Relaxed surfaces of LaKSi2Be2 (P-3m1)

Miller indices refer to the conventional cell with roughly a = 3.9 Å, c = 9.7 Å. A slab's termination, or an adsorbate's site, needn't be the most stable one. Unless it was free, the lattice is the bulk crystal's, which may come from another functional.

A (0001) slab (8 Be, 4 K, 4 La and 8 Si atoms), relaxed in r2SCAN:
24
Lattice="4.0318 0 0 0 6.9833 0 0 0 34.7826" pbc="T T F"
K 0 6.906 8.148
Be 0 2.342 10.406
Si 2.016 1.158 10.464
Be 2.016 5.804 10.5
Si 0 4.662 10.593
La 0 0.016 12.633
La 2.016 3.474 12.59
Si 0 2.333 14.726
Be 0 4.653 14.737
Si 2.016 5.815 14.684
Be 2.016 1.164 14.767
K 2.016 3.504 17.392
K 0 6.971 17.39
Be 0 2.327 20.016
Be 2.016 5.822 20.046
Si 2.016 1.159 20.057
Si 0 4.66 20.098
La 2.016 3.476 22.15
La 0 0.018 22.193
Si 2.016 5.813 24.19
Si 0 2.334 24.319
Be 0 4.671 24.283
Be 2.016 1.15 24.376
K 2.016 3.569 26.635

A (01-12) slab (10 Be, 5 K, 5 La and 10 Si atoms), relaxed in r2SCAN:
30
Lattice="4.0318 0 0 0 11.8481 0 0 0 28.1476" pbc="T T F"
La 2.016 9.97 8.24
Si 0 0.279 8.296
Be 2.016 6.918 8.261
K 0 3.726 8.369
Si 0 7.391 8.664
Be 2.016 1.057 9.108
Be 0 8.8 10.542
Si 2.016 2.459 10.946
La 0 0.019 11.277
K 2.016 5.942 11.343
Si 2.016 9.5 11.417
Be 0 3.177 11.878
Be 2.016 10.79 13.391
Si 0 4.465 13.81
La 2.016 2.058 14.074
K 0 7.982 14.074
Si 0 11.499 14.337
Be 2.016 5.174 14.756
Be 0 0.939 16.27
Si 2.016 6.464 16.731
K 2.016 10.022 16.804
La 0 4.097 16.871
Si 2.016 1.657 17.201
Be 0 7.164 17.605
Be 2.016 3.059 19.039
Si 0 8.573 19.483
K 0 0.39 19.779
Si 0 3.837 19.851
La 2.016 5.994 19.907
Be 2.016 9.046 19.887

A (01-13) slab (20 Be, 10 K, 10 La and 20 Si atoms), relaxed in r2SCAN:
60
Lattice="8.0637 0 0 -2.0159 14.1893 0 0 0 27.4164" pbc="T T F"
K 0 2.768 7.727
Si 2.016 13.804 8.431
Si 6.048 13.805 8.413
La 0.003 11.709 8.781
La 4.03 11.712 8.778
Be 2.025 0.566 9.05
Be 6.039 0.567 9.05
Be 0.001 8.73 9.456
Be 4.032 8.738 9.456
Si 2.016 9.278 9.737
Si 6.049 9.28 9.739
K 2.047 5.773 10.283
K 6.017 5.772 10.282
Si 2.009 2.329 10.568
Si 6.055 2.33 10.568
Be 2.016 11.078 11.249
Be 0 3.23 11.316
Be 4.032 3.225 11.324
Be 6.048 11.061 11.266
La 0 0.018 11.376
La 4.032 0.039 11.367
Si 0 11.919 11.981
Si 4.032 11.919 11.98
K 0.002 8.405 12.69
K 4.03 8.411 12.691
Si 0 4.897 12.949
Si 4.032 4.897 12.947
La 2.016 2.578 13.708
La 6.048 2.578 13.708
Be 0.001 13.573 13.664
Be 4.031 13.573 13.664
Be 2.015 5.772 13.753
Be 6.049 5.772 13.752
Si 0 0.258 14.469
Si 4.032 0.259 14.467
K 2.014 10.94 14.726
K 6.05 10.934 14.725
Si 2.016 7.425 15.436
Si 6.048 7.426 15.436
La 0 5.117 16.05
La 4.032 5.138 16.041
Be 0 1.93 16.092
Be 4.032 1.926 16.101
Be 0 8.267 16.167
Be 4.032 8.283 16.15
Si 2.023 2.826 16.848
Si 6.041 2.826 16.848
K -0.031 13.572 17.134
K 4.063 13.572 17.135
Si 0 10.066 17.68
Si 4.031 10.065 17.677
Be 2.015 10.615 17.96
Be 6.047 10.607 17.96
Be 2.007 4.589 18.367
Be 6.056 4.589 18.367
La 2.013 7.635 18.636
La 6.05 7.633 18.638
Si 0 5.54 18.985
Si 4.031 5.54 19.004
K 4.031 2.387 19.69

A (01-13) slab (10 Be, 5 K, 5 La and 10 Si atoms), relaxed in r2SCAN with the first 12 atoms held:
30
Lattice="4.0318 0 0 -2.0159 14.1893 0 0 0 27.0015" pbc="T T F"
Be 0 3.17 11.335
La 0 0 11.353
Be 2.016 11.02 11.371
Si 0 11.916 12.116
K 0 8.383 12.531
Si 0 4.851 12.946
La 2.016 2.578 13.708
Be 2.016 5.747 13.69
Be 0 13.597 13.726
Si 0 0.304 14.471
K 2.016 10.961 14.886
Si 2.016 7.429 15.301
K 0 2.75 7.817
Si 2.016 13.761 8.399
La 0 11.664 8.878
Be 2.016 0.508 9.038
Be 0 8.7 9.388
Si 2.016 9.258 9.734
K 2.016 5.776 10.349
Si 2.016 2.338 10.492
Be 0 1.99 16.049
La 0 5.12 16.064
Be 0 8.274 16.083
Si 2.016 2.915 16.735
K 0 13.714 17.311
Si 0 10.044 17.685
Be 2.016 10.588 18.02
Be 2.016 4.552 18.389
La 2.016 7.605 18.605
Si 0 5.529 18.994

A (02-23) slab (14 Be, 7 K, 7 La and 14 Si atoms), relaxed in r2SCAN with the first 17 atoms held:
42
Lattice="4.0318 0 0 -2.0159 21.8212 0 0 0 26.8478" pbc="T T F"
Be 0 3.005 11.37
Si 2.016 9.351 11.878
La 0 11.749 11.892
Si 2.016 14.147 11.907
Be 0 20.493 12.415
K 2.016 17.623 12.658
Be 0 14.753 12.902
La 2.016 1.676 13.424
Si 0 4.074 13.438
Si 2.016 21.099 13.409
Be 2.016 10.42 13.946
K 0 7.55 14.19
Be 2.016 4.681 14.433
Si 0 11.027 14.941
La 2.016 13.425 14.955
Si 0 15.823 14.97
Be 0 0.348 15.478
K 0 4.054 8.208
Be 2.016 7.153 8.362
La 2.016 10.175 8.717
Si 0 7.576 8.832
Si 0 12.318 8.969
K 0 15.741 9.522
Be 2.016 18.963 9.771
Be 2.016 13.004 9.878
La 0 0.096 10.331
Si 0 19.387 10.272
Si 2.016 2.369 10.42
Be 0 8.772 10.888
K 2.016 5.856 11.3
K 0 19.435 15.813
Be 2.016 16.381 15.999
Si 2.016 1.064 16.338
Si 2.016 5.789 16.536
La 0 3.191 16.62
Be 0 6.197 17.034
Be 0 12.124 16.966
K 2.016 9.396 17.35
Si 2.016 12.783 17.871
Si 2.016 17.448 18.055
La 0 14.941 18.163
Be 0 17.938 18.551
